Relaxed structures: F-43m AlAs(110) on Pm-3m KMgH3(110)

3 cells of AlAs(110) on 3 of KMgH3(110), with [1-1-2] along [1-11]; the film is strained by −0.8% and −0.8% in the plane and +0.6% along its normal. The learned potential PET-MAD placed the film on the substrate, for up to three pairs of terminations. DFT then relaxed up to 6 Å on each side of the interface, with the rest of the substrate held and the rest of the film rigid, and the same atoms of each slab alone.

The interface (27 Al, 27 As, 63 H, 21 K and 21 Mg atoms), relaxed in r2SCAN+rVV10:
159
Lattice="3.9735 5.6194 0 -7.947 5.6194 0 0 0 50.4" pbc="T T F"
H -1.988 4.112 6.638
H 1.985 4.112 6.638
H -1.988 9.732 6.638
K -3.975 5.52 7.661
K -0.002 5.52 7.661
K -3.975 11.139 7.661
H -0.003 2.632 7.987
Mg -1.987 2.913 8
Mg 1.986 2.913 8
H -3.977 8.252 7.987
H -0.004 8.252 7.987
Mg -1.987 8.532 8
H -5.963 6.936 9.177
H -1.99 6.936 9.177
H 1.984 6.936 9.177
H -1.989 4.159 9.414
H 1.984 4.159 9.414
H -1.989 9.778 9.414
H -0.002 0.005 10.691
K -0.002 2.779 10.712
Mg -5.961 5.608 10.673
H -3.975 5.625 10.691
Mg -1.987 5.608 10.673
H -0.002 5.625 10.691
Mg 1.986 5.608 10.673
K -3.975 8.399 10.712
K -0.002 8.399 10.712
H -1.987 1.405 12.093
H -5.96 4.214 12.093
H -1.987 4.215 12.093
H 1.987 4.214 12.093
H -5.96 7.024 12.093
H -1.987 7.024 12.093
K 0 0 13.498
H -3.974 2.81 13.498
Mg -1.987 2.81 13.498
H 0 2.81 13.498
Mg 1.987 2.81 13.498
K -3.974 5.619 13.498
K 0 5.619 13.498
H -3.974 8.429 13.498
Mg -1.987 8.429 13.498
H -1.987 1.405 14.903
H -5.96 4.214 14.903
H -1.987 4.215 14.903
H 1.987 4.214 14.903
H -5.96 7.024 14.903
H -1.987 7.024 14.903
H 0 0 16.308
K -3.974 2.81 16.308
K 0 2.81 16.308
Mg -5.96 5.619 16.308
H -3.974 5.619 16.308
Mg -1.987 5.619 16.308
H 0 5.619 16.308
Mg 1.987 5.619 16.308
K -3.974 8.429 16.308
H -1.987 1.405 17.712
H -5.96 4.214 17.712
H -1.987 4.215 17.712
H 1.987 4.214 17.712
H -5.96 7.024 17.712
H -1.987 7.024 17.712
K 0 0 19.117
H -3.974 2.81 19.117
Mg -1.987 2.81 19.117
H 0 2.81 19.117
Mg 1.987 2.81 19.117
K -3.974 5.619 19.117
K 0 5.619 19.117
H -3.974 8.429 19.117
Mg -1.987 8.429 19.117
H -1.983 1.415 20.532
H -1.982 4.208 20.536
H 1.99 4.211 20.539
H -5.971 7.024 20.507
H -1.984 7.025 20.522
H -2 9.831 20.52
K -3.953 2.816 21.891
Mg -6.009 5.636 21.9
H -3.985 5.606 21.88
Mg -1.987 5.616 21.905
H 0.013 5.63 21.902
Mg 2.02 5.63 21.935
H 3.962 5.624 21.895
K -4.008 8.43 21.917
K 0.012 2.818 21.978
H -5.992 7.031 23.314
H -1.994 6.972 23.338
H -2.068 9.872 23.325
H -1.933 1.415 23.393
H -1.964 4.282 23.437
H 2.013 4.259 23.42
H -4.003 2.837 24.458
K -4.112 5.586 24.519
K 0.057 5.747 24.543
H -3.945 8.314 24.574
Mg -2.015 8.423 24.605
H 0.017 2.843 24.688
Mg -1.954 2.852 24.828
Mg -5.941 8.417 24.826
K 3.927 5.631 24.896
H -6.237 6.86 26.018
H -1.728 9.153 26.301
H -0.528 4.709 26.539
As -2.712 1.947 27.263
As 2.609 3.94 27.314
As -3.686 5.81 27.46
Al -4.579 3.54 27.595
Al -5.694 7.159 27.6
Al 0.539 5.19 27.675
As 0.629 1.056 29.386
Al -1.413 2.424 29.356
Al -4.031 9.953 29.374
As -2.014 8.577 29.502
Al -2.651 6.219 29.564
As -0.73 4.752 29.657
As -2.671 1.983 31.448
As 2.652 3.859 31.449
Al -4.67 3.406 31.504
Al 0.664 5.251 31.55
As -4.033 5.758 31.519
Al -6.04 7.145 31.46
As 0.626 1.054 33.502
Al -1.371 2.455 33.503
As -0.699 4.801 33.502
Al -2.696 6.201 33.503
As -2.023 8.547 33.502
Al -4.02 9.947 33.503
As -2.685 1.991 35.517
Al -4.682 3.391 35.518
As 2.613 3.864 35.517
Al 0.616 5.265 35.518
As -4.01 5.737 35.517
Al -6.007 7.138 35.518
As 0.626 1.054 37.532
Al -1.371 2.455 37.533
As -0.699 4.801 37.532
Al -2.696 6.201 37.533
As -2.023 8.547 37.532
Al -4.02 9.947 37.533
Al -4.666 3.397 39.522
Al 0.632 5.271 39.522
Al -5.991 7.144 39.522
As -2.658 2.001 39.566
As 2.64 3.874 39.566
As -3.983 5.747 39.566
As 0.619 1.057 41.531
As -0.706 4.804 41.531
As -2.03 8.55 41.531
Al -1.388 2.455 41.655
Al -2.712 6.201 41.655
Al -4.037 9.947 41.655
Al -4.271 3.536 43.104
Al 1.027 5.41 43.104
Al -5.596 7.283 43.104
As -2.518 2.052 43.795
As -3.842 5.798 43.795
As -5.167 9.544 43.795

The strained slab of F-43m AlAs(110) alone (27 Al and 27 As atoms), relaxed in r2SCAN+rVV10:
54
Lattice="3.9735 5.6194 0 -7.947 5.6194 0 0 0 30.24" pbc="T T F"
As -2.533 2.06 6.836
As 2.765 3.933 6.836
As -3.857 5.806 6.835
Al -4.299 3.543 7.519
Al 0.999 5.416 7.519
Al -5.623 7.289 7.518
Al -1.404 2.457 8.983
Al -2.729 6.204 8.983
Al -4.053 9.95 8.983
As 0.601 1.06 9.096
As -0.723 4.806 9.096
As -2.048 8.552 9.096
As -2.676 2.009 11.064
Al -4.687 3.404 11.11
As 2.622 3.882 11.064
Al 0.611 5.277 11.11
As -4.001 5.755 11.064
Al -6.011 7.15 11.11
As 0.609 1.064 13.102
Al -1.388 2.465 13.103
As -0.715 4.81 13.102
Al -2.712 6.211 13.103
As -2.04 8.557 13.102
Al -4.037 9.957 13.103
As -2.702 2.001 15.117
Al -4.699 3.401 15.118
As 2.596 3.874 15.117
Al 0.599 5.274 15.118
As -4.027 5.747 15.117
Al -6.024 7.148 15.118
As 0.609 1.064 17.132
Al -1.388 2.465 17.133
As -0.715 4.81 17.132
Al -2.712 6.211 17.133
As -2.04 8.557 17.132
Al -4.037 9.957 17.133
Al -4.683 3.407 19.122
Al 0.615 5.28 19.122
Al -6.007 7.154 19.122
As -2.675 2.011 19.166
As 2.623 3.884 19.166
As -3.999 5.757 19.166
As 0.602 1.067 21.131
As -0.723 4.814 21.131
As -2.047 8.56 21.131
Al -1.404 2.465 21.255
Al -2.729 6.211 21.255
Al -4.053 9.957 21.255
Al -4.288 3.546 22.704
Al 1.01 5.419 22.704
Al -5.613 7.293 22.704
As -2.534 2.062 23.394
As 2.764 3.935 23.394
As -3.859 5.808 23.394
